Relaxed crystal structures

Hf2ZrN (C2/c), relaxed in r2SCAN:
{"group": "C2/c", "cell": {"a": 9.751, "b": 5.563, "c": 6.097, "beta": 121.45}, "sites": [["Zr", "4e", 0, 0.4086, 0.25], ["Hf", "8f", 0.1732, 0.074, 0.748], ["N", "4d", 0.25, 0.25, 0.5]]}

Hf3N (Cmmm), relaxed in r2SCAN:
{"group": "Cmmm", "cell": {"a": 4.813, "b": 9.043, "c": 3.183}, "sites": [["Hf", "4i", 0, 0.1625, 0], ["Hf", "2c", 0.5, 0, 0.5], ["N", "2d", 0, 0, 0.5]]}
